Relaxed point defects in BaLiP (P63/mmc)

Each is one defect in a periodic cell, named by the atoms that it adds and removes. Nearby atoms may have rearranged, and its site needn't be the most stable one. Unless it was free, the lattice is the bulk crystal's, which may come from another functional.

P in place of one Ba atom (Ba15Li16P17, charge +1), loosely relaxed in r2SCAN+rVV10:
48
Lattice="-6.7531 -3.8989 -8.671 -6.7531 -3.8989 8.671 -11.2552 3.8989 0" pbc="T T T"
P -18.042 -0.039 -7.541
Li -13.302 -2.709 -6.71
P -16.182 -1.137 -6.694
Li -9.123 -2.592 -6.569
P -11.296 -1.285 -6.555
Ba -15.724 -3.899 -4.335
Ba -11.379 -3.868 -4.301
Ba -13.566 0.104 -4.288
Ba -6.829 -3.915 -4.197
P -22.462 -2.58 -2.365
P -11.223 1.225 -2.322
Li -9.04 -5.218 -2.236
P -4.668 -2.69 -2.182
P -18.048 -2.646 -2.209
P -13.537 -2.583 -2.166
P -9.063 -2.604 -2.201
Li -11.277 -1.313 -2.25
Li -15.824 -1.344 -2.134
Li -6.824 -1.317 -2.118
Li -13.493 -5.504 -1.877
Li -12.198 3.321 -1.17
Ba -4.402 -0.068 -0.206
Ba -13.514 0.129 -0.23
Ba -20.3 -3.874 -0.082
Ba -15.799 -3.93 -0.085
Ba -11.257 -3.922 -0.086
Ba -9.098 -0.014 -0.082
Ba -6.808 -3.928 -0.03
P -13.541 -5.679 1.901
Li -22.51 -2.609 2.04
Li -13.503 -2.344 1.972
P -13.189 2.77 1.959
Li -18.029 -2.616 2.138
Li -9.028 -2.612 2.131
P -11.279 -1.375 2.127
P -20.301 -1.331 2.09
P -15.734 -1.307 2.06
P -6.747 -1.28 2.057
Li -15.86 1.232 2.135
Li -11.322 1.169 2.144
Ba -15.744 -3.854 4.33
Ba -6.812 -3.918 4.332
Ba -11.156 -4.005 4.401
Ba -13.534 -0.1 4.366
P -9.023 -2.528 6.38
Li -11.269 -1.303 6.447
P -13.503 -2.627 6.526
Li -16.003 -1.153 6.741

P in place of one Ba atom (Ba15Li16P17, charge +3), loosely relaxed in r2SCAN+rVV10:
48
Lattice="-6.7531 -3.8989 -8.671 -6.7531 -3.8989 8.671 -11.2552 3.8989 0" pbc="T T T"
P -18.088 -0.145 -7.233
Li -13.216 -2.778 -6.797
P -16.244 -1.166 -6.697
Li -9.206 -2.605 -6.537
P -11.312 -1.283 -6.549
Ba -11.403 -3.859 -4.304
Ba -13.544 0.106 -4.292
Ba -6.846 -3.917 -4.026
P -22.536 -2.616 -2.362
P -11.179 1.255 -2.348
Li -9.106 -5.251 -2.226
P -18.056 -2.662 -2.23
P -4.647 -2.678 -2.228
P -9.09 -2.612 -2.209
Li -11.283 -1.317 -2.247
Li -13.513 -5.314 -2.051
P -13.541 -2.58 -2.149
Li -15.796 -1.349 -2.101
Li -6.831 -1.304 -2.08
Ba -4.354 -0.086 -0.258
Ba -13.476 0.226 -0.273
Ba -20.305 -3.884 -0.077
Ba -15.811 -3.942 -0.079
Ba -11.264 -3.933 -0.083
Ba -9.108 -0.032 -0.073
Ba -18.071 -0.045 -0.02
P -13.592 -5.827 1.846
Li -13.524 -2.205 1.853
P -15.76 -1.31 2.037
P -6.745 -1.297 2.035
P -13.167 2.744 2.046
Li -22.494 -2.622 2.059
Li -18.03 -2.625 2.128
Li -9.032 -2.617 2.109
P -11.285 -1.395 2.127
P -20.326 -1.343 2.087
Li -11.334 1.079 2.238
Li -15.927 1.189 2.16
Ba -15.728 -3.857 4.306
Ba -6.854 -3.937 4.301
Ba -8.969 0.008 4.309
Ba -11.138 -3.968 4.393
Ba -13.571 -0.156 4.373
P -9.004 -2.489 6.363
Li -11.278 -1.3 6.45
P -13.5 -2.625 6.557
Li -15.921 -1.215 6.646
Li -7.361 -4.127 7.505

P in place of one Ba atom (Ba15Li16P17, charge -1), loosely relaxed in r2SCAN+rVV10:
48
Lattice="-6.7531 -3.8989 -8.671 -6.7531 -3.8989 8.671 -11.2552 3.8989 0" pbc="T T T"
Li -7.679 -3.195 -7.384
P -16.024 -1.09 -7.079
Li -13.615 -2.558 -6.76
P -11.507 -1.225 -6.495
Ba -11.293 -3.775 -4.521
Ba -9.122 -0.072 -4.383
Ba -6.92 -3.873 -4.346
Ba -13.669 0.084 -4.255
P -11.304 1.14 -2.285
Li -9.068 -5.22 -2.181
P -13.598 -2.653 -2.162
P -9.136 -2.69 -2.16
P -18.075 -2.627 -2.216
Li -11.366 -1.407 -2.183
Li -6.871 -1.327 -2.2
P -22.583 -2.772 -2.089
P -4.732 -2.725 -2.131
Li -15.895 -1.387 -2.078
Li -13.582 -5.32 -2.008
Li -12.075 3.251 -1.151
P -23.513 -3.41 -0.087
Ba -9.126 -0.095 -0.087
Ba -13.597 0.049 -0.108
Ba -11.389 -3.992 0.043
Ba -6.855 -3.905 0.011
Ba -20.2 -3.811 -0.013
Ba -4.42 -0.053 -0.049
Ba -15.816 -4.02 0.171
Li -11.39 1.433 1.885
Li -11.409 -6.405 2.023
Li -4.587 -2.626 2.146
P -9.077 -5.169 2.175
Li -18.126 -2.581 2.237
Li -13.512 -2.564 2.216
Li -9.114 -2.586 2.155
P -15.85 -1.306 2.156
P -11.313 -1.264 2.164
P -6.846 -1.278 2.17
P -13.599 2.535 2.165
P -13.492 -5.042 2.465
Ba -13.538 -0.087 4.301
Ba -6.881 -3.958 4.353
Ba -9.046 -0.041 4.372
Ba -11.196 -4.012 4.493
P -9.029 -2.519 6.541
P -13.561 -2.618 6.599
Li -11.318 -1.304 6.551
Li -15.934 -1.395 6.744

P in place of one Ba atom (Ba15Li16P17, charge -3), relaxed in r2SCAN+rVV10:
48
Lattice="-6.7531 -3.8989 -8.671 -6.7531 -3.8989 8.671 -11.2552 3.8989 0" pbc="T T T"
Li -8.802 -2.75 -6.727
Li -13.451 -2.616 -6.616
P -15.799 -1.354 -6.622
P -11.239 -1.303 -6.504
Ba -13.592 0.086 -4.466
Ba -15.678 -3.856 -4.38
Ba -17.916 0.014 -4.361
Ba -11.269 -3.899 -4.288
Li -20.187 -1.299 -2.3
P -11.313 1.129 -2.348
Li -11.274 -1.362 -2.208
Li -6.621 -1.32 -2.183
P -22.427 -2.568 -2.121
P -17.924 -2.626 -2.138
P -13.466 -2.642 -2.056
P -8.943 -2.603 -2.123
Li -15.662 -1.35 -2.053
P -15.649 1.273 -2.109
Li -13.28 2.634 -1.997
Li -13.435 -5.474 -1.889
Ba -8.964 0.097 -0.162
Ba -15.664 -4.074 0.017
Ba -20.339 -3.901 -0.022
Ba -17.922 -0.009 -0.026
Ba -4.351 -0.045 0.019
Ba -13.386 0.077 0.03
Ba -11.168 -3.998 0.078
Li -12.676 -7.004 1.075
Li -17.905 -2.628 2.115
Li -8.871 -2.557 2.124
P -15.664 -1.319 2.115
P -6.689 -1.29 2.141
P -20.034 -1.223 2.132
Li -11.267 1.389 2.124
Li -13.449 -2.582 2.157
P -11.175 -1.313 2.193
Li -15.692 1.283 2.217
P -13.491 -5.075 2.418
P -13.521 2.49 2.583
Ba -11.122 -4.025 4.245
Ba -17.825 -0.071 4.348
Ba -15.698 -3.868 4.398
Ba -13.53 -0.136 4.469
P -8.936 -2.569 6.246
Li -11.208 -1.321 6.496
P -13.293 -2.703 6.576
Li -17.204 -0.679 7.489
P -8.069 -3.315 8.177

P in place of one Ba atom (Ba15Li16P17, charge -5), relaxed in r2SCAN+rVV10:
48
Lattice="-6.7531 -3.8989 -8.671 -6.7531 -3.8989 8.671 -11.2552 3.8989 0" pbc="T T T"
Li -7.995 -2.993 -7.126
P -11.414 -1.259 -6.68
Li -13.534 -2.604 -6.523
P -15.674 -1.422 -6.181
Ba -11.185 -3.734 -4.509
Ba -18.071 -0.158 -4.323
Ba -13.632 0.064 -4.27
Ba -9.152 0.051 -4.265
Li -6.872 -1.357 -2.367
Li -20.316 -1.346 -2.297
P -18.081 -2.677 -2.066
P -9.107 -2.653 -2.094
P -13.535 -2.643 -2.14
Li -15.813 -1.439 -2.108
P -15.95 1.119 -2.129
P -11.326 1.21 -2.133
Li -13.4 -5.66 -2.042
Li -11.348 -1.376 -2.048
Li -1.121 -0.488 -1.096
P -12.815 -6.995 -0.059
Ba -11.406 -4.13 -0.029
Ba -20.633 -3.897 -0.029
Ba -4.523 -0.126 -0.036
Ba -18.028 -0.026 0.005
Ba -13.544 0.047 0.027
Ba -15.605 -4.174 0.062
Ba -9.092 0.015 0.053
Li -11.021 2.634 1.152
Li -18.083 -2.691 1.943
Li -11.657 -6.667 2.025
P -13.509 2.556 2.03
Li -9.095 -2.711 2.056
P -11.285 -1.558 2.059
P -20.298 -1.362 2.093
P -15.792 -1.389 2.121
P -6.817 -1.348 2.134
Li -13.506 -2.697 2.274
Li -15.745 1.262 2.562
P -13.568 -5.083 2.809
Ba -13.351 -0.14 4.24
Ba -18.136 -0.108 4.282
Ba -9.048 -0.106 4.326
Ba -11.173 -4.063 4.469
P -15.623 1.36 5.634
P -9.155 -2.543 6.397
P -13.566 -2.655 6.627
Li -11.363 -1.326 6.701
Li -16.406 -0.789 6.865

P in place of one Ba atom (Ba15Li16P17, charge +2, atomic moments summing to 0.5 μB), relaxed in r2SCAN+rVV10:
48
Lattice="-6.7531 -3.8989 -8.671 -6.7531 -3.8989 8.671 -11.2552 3.8989 0" pbc="T T T"
P -18.092 -0.108 -7.324
Li -13.229 -2.767 -6.773
P -16.236 -1.156 -6.675
Li -9.179 -2.608 -6.55
P -11.3 -1.292 -6.551
Ba -11.386 -3.868 -4.291
Ba -13.535 0.112 -4.28
Ba -6.849 -3.925 -4.084
P -22.528 -2.616 -2.35
P -11.183 1.242 -2.346
Li -9.093 -5.249 -2.21
P -18.058 -2.655 -2.212
P -4.657 -2.681 -2.199
P -13.54 -2.579 -2.159
P -9.08 -2.615 -2.188
Li -11.274 -1.317 -2.242
Li -15.802 -1.345 -2.1
Li -6.827 -1.304 -2.078
Li -13.513 -5.349 -2.041
Ba -4.351 -0.073 -0.259
Ba -13.464 0.228 -0.295
Ba -20.316 -3.893 -0.083
Ba -15.81 -3.944 -0.092
Ba -11.273 -3.936 -0.089
Ba -9.117 -0.018 -0.088
Ba -6.826 -3.942 -0.014
P -13.584 -5.772 1.9
Li -13.521 -2.212 1.874
P -6.748 -1.291 2.046
P -13.195 2.747 2.042
Li -22.508 -2.622 2.062
Li -18.036 -2.628 2.127
Li -9.039 -2.613 2.108
P -11.287 -1.378 2.131
P -20.329 -1.345 2.083
P -15.756 -1.31 2.051
Li -15.91 1.201 2.14
Li -11.338 1.117 2.214
Ba -15.752 -3.865 4.321
Ba -6.852 -3.941 4.307
Ba -8.978 -0.005 4.33
Ba -11.13 -3.975 4.411
Ba -13.563 -0.127 4.378
P -9.004 -2.508 6.366
Li -11.271 -1.3 6.448
P -13.5 -2.628 6.526
Li -15.908 -1.228 6.616
Li -7.384 -4.225 7.49

P in place of one Ba atom (Ba15Li16P17, charge -2, atomic moments summing to 0.4 μB), relaxed in r2SCAN+rVV10:
48
Lattice="-6.7531 -3.8989 -8.671 -6.7531 -3.8989 8.671 -11.2552 3.8989 0" pbc="T T T"
Li -8.815 -2.711 -6.727
Li -13.467 -2.609 -6.571
P -15.791 -1.368 -6.606
P -11.242 -1.306 -6.507
Ba -13.586 0.084 -4.469
Ba -15.716 -3.851 -4.399
Ba -17.944 -0.013 -4.352
Ba -11.241 -3.883 -4.308
P -11.309 1.133 -2.326
Li -11.276 -1.368 -2.214
Li -20.191 -1.299 -2.216
Li -6.621 -1.325 -2.189
P -13.476 -2.67 -2.099
P -22.438 -2.565 -2.142
P -17.934 -2.62 -2.145
P -8.943 -2.606 -2.147
Li -15.669 -1.348 -2.087
P -15.648 1.281 -2.105
Li -13.278 2.595 -1.969
Li -13.396 -5.397 -1.929
Ba -8.966 0.087 -0.158
Ba -15.697 -4.012 0.042
Ba -20.333 -3.902 -0.005
Ba -17.938 -0.011 -0.019
Ba -13.388 0.003 0.025
Ba -11.165 -3.98 0.098
Ba -4.405 -0.031 0.062
Li -12.602 -7.055 1.152
Li -17.923 -2.632 2.121
Li -8.872 -2.557 2.116
P -15.668 -1.326 2.126
P -20.043 -1.228 2.13
Li -11.26 1.382 2.076
Li -13.444 -2.589 2.189
P -11.174 -1.321 2.197
P -6.688 -1.293 2.164
Li -15.692 1.274 2.188
P -13.482 -5.093 2.382
P -13.51 2.506 2.433
Ba -11.133 -4.032 4.232
Ba -17.818 -0.096 4.323
Ba -15.71 -3.863 4.4
Ba -13.515 -0.118 4.454
P -8.935 -2.592 6.325
P -13.268 -2.707 6.534
Li -11.213 -1.302 6.51
Li -17.175 -0.675 7.477
P -8.04 -3.242 8.213

Li in place of one P atom (Ba16Li17P15, charge -2), relaxed in r2SCAN+rVV10:
48
Lattice="-6.7531 -3.8989 -8.671 -6.7531 -3.8989 8.671 -11.2552 3.8989 0" pbc="T T T"
Li -9.23 -2.732 -6.507
Li -13.513 -2.606 -6.512
P -15.722 -1.391 -6.509
P -11.295 -1.298 -6.499
Ba -18.013 -0.128 -4.36
Ba -11.319 -3.927 -4.298
Ba -13.505 0 -4.301
Li -6.746 -1.333 -2.449
Li -9 -5.193 -2.203
P -22.48 -2.607 -2.222
P -17.993 -2.593 -2.17
P -13.514 -2.6 -2.169
P -9.009 -2.63 -2.213
Li -15.757 -1.302 -2.17
Li -11.256 -1.32 -2.179
Li -2.267 -1.294 -2.16
P -15.759 1.29 -2.17
P -11.265 1.291 -2.17
Li -13.53 -5.179 -1.889
Ba -20.265 -3.88 -0.015
Ba -11.182 -3.875 0.006
Ba -6.76 -3.859 -0.029
Ba -15.869 -3.842 0.02
Ba -13.503 -0.002 -0.038
Ba -8.983 -0.033 -0.043
Ba -4.557 -0.045 -0.042
Ba -11.229 3.792 -0.026
Li -11.22 1.253 2.116
Li -13.409 -5.145 2.164
Li -22.281 -2.775 2.169
Li -8.97 -2.582 2.166
Li -18.029 -2.549 2.217
Li -13.542 -2.316 2.164
P -20.206 -1.281 2.181
P -11.21 -1.267 2.151
P -6.756 -1.303 2.166
P -15.816 -1.227 2.17
Li -15.764 1.293 2.172
P -13.522 2.561 2.159
Ba -11.195 -3.849 4.327
Ba -13.49 -0.018 4.347
Ba -6.769 -3.867 4.375
Ba -15.834 -3.827 4.358
Ba -8.97 -0.03 4.361
P -9.032 -2.591 6.545
Li -15.744 -1.295 6.501
Li -11.247 -1.303 6.535
P -13.496 -2.573 6.555

Li in place of one P atom (Ba16Li17P15, charge +1, atomic moments summing to 0.3 μB), relaxed in r2SCAN+rVV10:
48
Lattice="-6.7531 -3.8989 -8.671 -6.7531 -3.8989 8.671 -11.2552 3.8989 0" pbc="T T T"
Li -9.239 -2.738 -6.505
Li -13.49 -2.601 -6.52
P -15.753 -1.335 -6.492
P -11.269 -1.294 -6.511
Ba -11.304 -3.923 -4.303
Ba -18.016 -0.126 -4.298
Ba -13.494 -0.022 -4.313
Ba -9.116 0.074 -4.279
Li -6.763 -1.296 -2.288
P -22.489 -2.608 -2.186
P -17.986 -2.589 -2.169
P -8.999 -2.604 -2.214
P -4.516 -2.6 -2.232
Li -20.253 -1.315 -2.185
Li -15.736 -1.289 -2.17
P -11.278 1.284 -2.17
Li -13.517 2.585 -2.191
P -13.512 -2.614 -2.107
Li -11.27 -1.305 -2.149
Li -13.505 -5.213 -2.05
Ba -11.143 -3.855 -0.073
Ba -11.245 3.761 -0.061
Ba -20.262 -3.912 -0.025
Ba -6.743 -3.863 -0.004
Ba -15.867 -3.845 -0.041
Ba -13.517 0.018 -0.026
Ba -8.977 -0.006 -0.01
Ba -4.545 -0.033 -0.036
Li -22.276 -2.759 2.109
Li -13.444 -5.163 2.163
P -9.009 -5.184 2.18
Li -18.041 -2.584 2.165
Li -8.996 -2.597 2.166
Li -4.494 -2.588 2.181
Li -13.525 -2.319 2.224
P -15.785 -1.28 2.154
P -11.242 -1.313 2.153
P -6.754 -1.302 2.166
Li -11.256 1.261 2.167
P -13.506 2.58 2.17
Ba -6.742 -3.876 4.342
Ba -8.966 -0.013 4.336
Ba -11.16 -3.827 4.405
Ba -13.517 0.001 4.357
P -13.501 -2.581 6.517
P -9.003 -2.596 6.546
Li -15.734 -1.289 6.501
Li -11.264 -1.291 6.517

Li in place of one P atom (Ba16Li17P15, charge -1, atomic moments summing to 0.3 μB), relaxed in r2SCAN+rVV10:
48
Lattice="-6.7531 -3.8989 -8.671 -6.7531 -3.8989 8.671 -11.2552 3.8989 0" pbc="T T T"
Li -9.237 -2.751 -6.509
Li -13.52 -2.605 -6.511
P -15.737 -1.348 -6.51
P -11.303 -1.302 -6.499
Ba -15.731 -3.909 -4.321
Ba -11.311 -3.925 -4.297
Ba -18.028 -0.094 -4.344
Ba -13.485 -0.011 -4.294
Li -6.748 -1.33 -2.362
Li -9.003 -5.196 -2.179
P -22.49 -2.608 -2.2
P -17.995 -2.59 -2.175
P -13.511 -2.588 -2.183
P -9.014 -2.619 -2.186
Li -15.756 -1.299 -2.17
Li -11.255 -1.31 -2.171
Li -2.259 -1.293 -2.165
P -15.753 1.292 -2.165
P -11.269 1.297 -2.175
Li -13.533 -5.173 -1.976
Ba -20.262 -3.897 -0.018
Ba -15.87 -3.862 0.01
Ba -11.204 -3.876 -0.004
Ba -6.758 -3.869 -0.019
Ba -13.503 0.015 -0.036
Ba -8.981 -0.012 -0.034
Ba -4.545 -0.041 -0.043
Ba -11.238 3.843 -0.019
Li -13.503 -2.352 2.145
Li -11.227 1.277 2.134
Li -13.451 -5.203 2.154
Li -22.265 -2.75 2.183
Li -18.022 -2.566 2.205
Li -8.98 -2.584 2.165
P -20.208 -1.283 2.18
P -15.79 -1.268 2.167
P -11.208 -1.254 2.15
P -6.755 -1.304 2.162
Li -15.77 1.281 2.173
P -13.539 2.539 2.167
Ba -11.194 -3.864 4.347
Ba -13.496 -0.003 4.342
Ba -15.798 -3.861 4.352
Ba -6.749 -3.871 4.368
P -13.498 -2.578 6.538
P -9.024 -2.592 6.517
Li -15.751 -1.297 6.499
Li -11.251 -1.297 6.515

Ba in place of one P atom (Ba17Li16P15, charge +1, atomic moments summing to 0.7 μB), loosely relaxed in r2SCAN+rVV10:
48
Lattice="-6.7531 -3.8989 -8.671 -6.7531 -3.8989 8.671 -11.2552 3.8989 0" pbc="T T T"
Ba -8.159 -2.124 -6.56
P -11.191 -1.292 -6.554
Li -11.062 -3.77 -6.523
Li -13.419 -2.532 -6.511
P -15.683 -1.29 -6.496
Ba -15.611 -3.891 -4.38
Ba -13.377 -0.003 -4.344
Ba -17.884 -0.149 -4.219
Ba -11.192 -3.862 -3.86
Li -6.776 -1.311 -2.494
Li -13.417 2.616 -2.366
P -15.663 1.31 -2.301
P -17.931 -2.547 -2.178
Li -15.623 -1.228 -2.228
P -11.177 1.337 -2.186
P -22.424 -2.598 -2.124
P -13.442 -2.527 -2.111
P -8.952 -2.563 -2.028
Li -20.158 -1.271 -1.99
Li -11.194 -1.224 -1.956
Li -13.508 -5.197 -1.895
Ba -4.485 0.007 -0.511
Ba -15.803 -3.716 -0.148
Ba -20.172 -3.896 -0.026
Ba -6.631 -3.788 -0.017
Ba -8.854 0.049 -0.018
Ba -13.476 0.102 -0.018
Ba -11.231 -3.896 0.119
Li -17.943 -2.532 2.146
Li -8.901 -2.542 2.079
P -20.142 -1.263 2.134
P -2.229 -1.253 2.148
P -11.173 -1.223 2.14
Li -11.17 1.327 2.138
Li -22.268 -2.709 2.189
Li -4.416 -2.545 2.193
Li -13.517 -2.345 2.166
P -15.731 -1.217 2.167
P -6.521 -1.153 2.155
Ba -11.222 -3.865 4.185
Ba -6.667 -3.8 4.287
Ba -13.444 0.088 4.319
Ba -15.835 -3.759 4.444
Li -11.184 -1.233 6.334
P -8.947 -2.57 6.405
P -13.464 -2.524 6.391
Li -15.64 -1.245 6.421
Ba -17.878 -0.155 8.493

Ba in place of one P atom (Ba17Li16P15, charge +3, atomic moments summing to 0.5 μB), relaxed in r2SCAN+rVV10:
48
Lattice="-6.7531 -3.8989 -8.671 -6.7531 -3.8989 8.671 -11.2552 3.8989 0" pbc="T T T"
Li -9.338 -2.635 -6.583
Li -13.558 -2.593 -6.509
P -15.732 -1.276 -6.511
P -11.428 -1.203 -6.493
Ba -15.756 -3.861 -4.328
Ba -11.403 -3.859 -4.314
Ba -9.157 0.056 -4.315
Ba -18.238 -0.183 -4.143
Ba -13.564 -0.016 -3.91
Li -6.842 -1.257 -2.443
P -4.63 -2.539 -2.292
Li -9.144 -5.139 -2.16
P -18.073 -2.565 -2.187
P -9.096 -2.554 -2.196
P -11.388 -6.431 -2.141
P -13.595 -2.57 -2.054
Li -15.873 -1.269 -2.118
Li -11.283 -1.24 -2.101
Li -2.376 -1.241 -2.144
P -11.326 1.331 -2.138
Li -13.602 -5.153 -1.994
Ba -20.374 -3.866 -0.428
Ba -11.196 -3.71 -0.164
Ba -11.375 3.747 -0.17
Ba -15.92 -3.806 -0.024
Ba -6.814 -3.817 -0.002
Ba -8.994 0.035 -0.024
Ba -4.693 0.021 -0.046
Ba -13.583 0.065 0.057
Li -9.067 -2.585 2.145
Li -13.573 -2.431 2.142
P -20.273 -1.313 2.128
P -11.313 -1.316 2.141
P -2.287 -1.207 2.149
Li -20.297 -3.838 2.16
Li -18.045 -2.52 2.164
Li -4.571 -2.523 2.187
P -15.818 -1.265 2.172
P -6.825 -1.28 2.178
Li -11.25 1.333 2.155
Ba -11.91 -6.104 2.33
Ba -6.834 -3.843 4.325
Ba -13.594 0.034 4.26
Ba -11.17 -3.619 4.554
P -13.591 -2.54 6.408
Li -15.866 -1.289 6.4
Li -11.285 -1.207 6.517
P -9.086 -2.541 6.602

Ba in place of one P atom (Ba17Li16P15, charge +5), loosely relaxed in r2SCAN+rVV10:
48
Lattice="-6.7531 -3.8989 -8.671 -6.7531 -3.8989 8.671 -11.2552 3.8989 0" pbc="T T T"
Li -13.541 -2.595 -6.543
P -15.835 -1.413 -6.464
P -11.286 -1.283 -6.498
Li -9.383 -2.816 -6.379
Li -15.24 0.776 -5.727
Ba -11.377 -3.99 -4.351
Ba -18.05 -0.3 -4.281
Ba -13.274 -0.25 -4.134
P -8.916 -2.536 -2.554
P -15.745 1.299 -2.51
Li -20.252 -1.465 -2.407
Li -6.724 -1.291 -2.381
Li -13.448 2.606 -2.283
P -18.051 -2.622 -2.171
Li -15.762 -1.307 -2.158
P -11.228 1.319 -2.168
P -11.297 -6.477 -2.107
Li -11.165 -1.224 -2.121
Li -13.493 -5.178 -1.946
P -13.487 -2.607 -1.842
Ba -10.766 -3.695 -0.517
Ba -13.592 0.275 -0.173
Ba -16.031 -3.809 -0.051
Ba -6.791 -3.843 -0.068
Ba -11.243 3.677 -0.052
Ba -8.942 -0.022 -0.003
Ba -4.588 -0.024 0.03
Ba -20.431 -3.854 0.053
Li -13.701 -1.975 1.483
Ba -12.502 -4.761 2.091
P -11.405 -1.581 2.087
P -15.907 -1.287 2.094
P -9.303 -5.194 2.237
Li -9.126 -2.666 2.177
Li -18.196 -2.566 2.168
P -6.844 -1.35 2.153
Li -11.319 1.116 2.176
Li -15.79 1.278 2.173
P -13.519 2.555 2.181
Ba -6.757 -3.833 4.339
Ba -13.572 -0.169 4.284
Ba -15.88 -3.732 4.356
Ba -8.979 -0.054 4.387
Ba -10.941 -3.579 4.803
P -13.522 -2.611 6.507
Li -15.739 -1.275 6.53
Li -11.399 -1.2 6.713
P -8.932 -2.554 6.78

Ba in place of one P atom (Ba17Li16P15, charge -1, atomic moments summing to 0.7 μB), loosely relaxed in r2SCAN+rVV10:
48
Lattice="-6.7531 -3.8989 -8.671 -6.7531 -3.8989 8.671 -11.2552 3.8989 0" pbc="T T T"
Li -9.941 -3.142 -6.505
Li -13.38 -2.609 -6.52
P -15.676 -1.333 -6.54
P -11.231 -1.215 -6.496
Ba -15.684 -3.877 -4.338
Ba -13.458 0.002 -4.325
Ba -18.023 -0.115 -4.231
Ba -9.08 0.048 -4.236
Ba -11.292 -3.905 -4.09
Li -6.761 -1.312 -2.437
Li -13.468 2.597 -2.274
P -22.451 -2.603 -2.174
P -17.958 -2.573 -2.17
P -13.48 -2.549 -2.161
Li -15.705 -1.272 -2.169
P -15.698 1.294 -2.178
P -11.237 1.309 -2.168
Li -20.227 -1.286 -2.078
Li -11.236 -1.268 -2.066
P -9.012 -2.591 -2.047
Li -13.519 -5.202 -1.9
Ba -4.523 -0.032 -0.249
Ba -15.862 -3.859 -0.107
Ba -11.253 3.809 -0.1
Ba -20.205 -3.892 -0.015
Ba -6.697 -3.85 -0.002
Ba -13.479 0.037 -0.014
Ba -8.92 0.002 0.002
Ba -11.216 -3.885 0.068
Ba -14.334 -5.682 2.159
Li -22.257 -2.752 2.175
Li -8.935 -2.562 2.167
Li -17.948 -2.546 2.178
Li -4.445 -2.488 2.18
Li -13.51 -2.307 2.155
P -20.17 -1.285 2.16
P -15.744 -1.216 2.199
P -11.196 -1.233 2.172
P -6.657 -1.247 2.165
Li -11.177 1.322 2.155
P -13.419 2.575 2.159
Ba -11.223 -3.877 4.264
Ba -6.706 -3.832 4.329
Ba -13.473 0.038 4.347
P -8.998 -2.613 6.377
Li -11.224 -1.282 6.408
P -13.477 -2.549 6.507
Li -15.711 -1.275 6.504

Ba in place of one P atom (Ba17Li16P15, charge -3), loosely relaxed in r2SCAN+rVV10:
48
Lattice="-6.7531 -3.8989 -8.671 -6.7531 -3.8989 8.671 -11.2552 3.8989 0" pbc="T T T"
Li -9.325 -2.809 -6.534
Li -13.48 -2.641 -6.523
P -15.722 -1.405 -6.501
P -11.318 -1.308 -6.538
Ba -18.045 -0.042 -4.385
Ba -13.501 -0.007 -4.364
Ba -11.261 -3.952 -4.311
Ba -9.085 0.015 -4.273
Li -6.751 -1.325 -2.363
P -13.495 -2.604 -2.321
Li -15.779 -1.31 -2.299
P -22.517 -2.646 -2.234
P -18.008 -2.638 -2.221
Li -11.246 -1.346 -2.197
P -11.268 1.276 -2.197
Li -13.492 2.597 -2.202
Li -9.024 -5.205 -2.143
P -9.012 -2.641 -2.13
P -15.728 1.284 -2.14
Li -13.516 -5.256 -1.955
Ba -13.526 -0.026 -0.159
Ba -15.858 -3.825 -0.146
Ba -11.229 -3.844 -0.056
Ba -4.486 -0.037 -0.067
Ba -20.266 -3.91 -0.014
Ba -6.761 -3.894 -0.04
Ba -8.988 -0.037 -0.017
Ba -11.248 3.835 0.081
Ba -13.635 -4.394 2.137
Li -17.964 -2.625 2.147
Li -8.969 -2.649 2.149
Li -13.437 -1.804 2.145
P -6.715 -1.355 2.138
P -20.154 -1.303 2.122
Li -15.73 1.216 2.146
Li -22.232 -2.738 2.188
P -15.762 -1.362 2.156
P -11.167 -1.293 2.169
Li -11.272 1.218 2.173
P -13.546 2.455 2.158
Ba -11.24 -3.867 4.341
Ba -8.96 -0.066 4.307
Ba -18.005 -0.011 4.336
Ba -13.501 0.016 4.435
P -9.009 -2.653 6.433
Li -15.791 -1.316 6.51
Li -11.248 -1.34 6.477
P -13.516 -2.608 6.595

Ba in place of one P atom (Ba17Li16P15, charge +2, atomic moments summing to 0.3 μB), relaxed in r2SCAN+rVV10:
48
Lattice="-6.7531 -3.8989 -8.671 -6.7531 -3.8989 8.671 -11.2552 3.8989 0" pbc="T T T"
Ba -8.358 -2.241 -6.989
P -11.244 -1.302 -6.553
Li -11.144 -3.817 -6.501
Li -13.463 -2.531 -6.496
P -15.719 -1.285 -6.445
Ba -15.6 -3.902 -4.342
Ba -17.966 -0.112 -4.261
Ba -13.385 0.022 -4.349
Ba -11.213 -3.882 -3.869
Li -6.727 -1.278 -2.458
Li -15.631 -1.179 -2.333
P -15.675 1.334 -2.344
P -17.916 -2.528 -2.215
P -11.17 1.317 -2.226
Li -13.397 2.619 -2.242
P -22.388 -2.609 -2.146
P -13.432 -2.503 -2.124
P -8.915 -2.55 -2.138
Li -20.149 -1.295 -2.053
Li -11.201 -1.22 -2.019
Li -13.487 -5.187 -1.822
Ba -4.544 -0.046 -0.48
Ba -15.776 -3.506 -0.168
Ba -20.188 -3.869 0.009
Ba -6.637 -3.788 -0.018
Ba -13.467 0.085 -0.007
Ba -8.872 0.052 -0.025
Ba -11.187 -3.871 0.088
P -8.904 -5.132 2.141
Li -8.875 -2.525 2.072
P -11.158 -1.251 2.118
Li -17.958 -2.522 2.154
Li -13.48 -2.425 2.233
P -2.259 -1.294 2.153
P -15.718 -1.23 2.199
P -6.56 -1.179 2.155
Li -15.675 1.32 2.219
Li -11.181 1.31 2.159
Li -22.341 -2.648 2.297
Ba -11.106 -3.784 4.26
Ba -6.665 -3.792 4.331
Ba -13.399 0.057 4.322
Ba -15.849 -3.808 4.398
Li -15.582 -1.263 6.338
P -13.443 -2.545 6.367
Li -11.163 -1.208 6.506
P -8.914 -2.544 6.664
Ba -17.709 -0.239 8.453
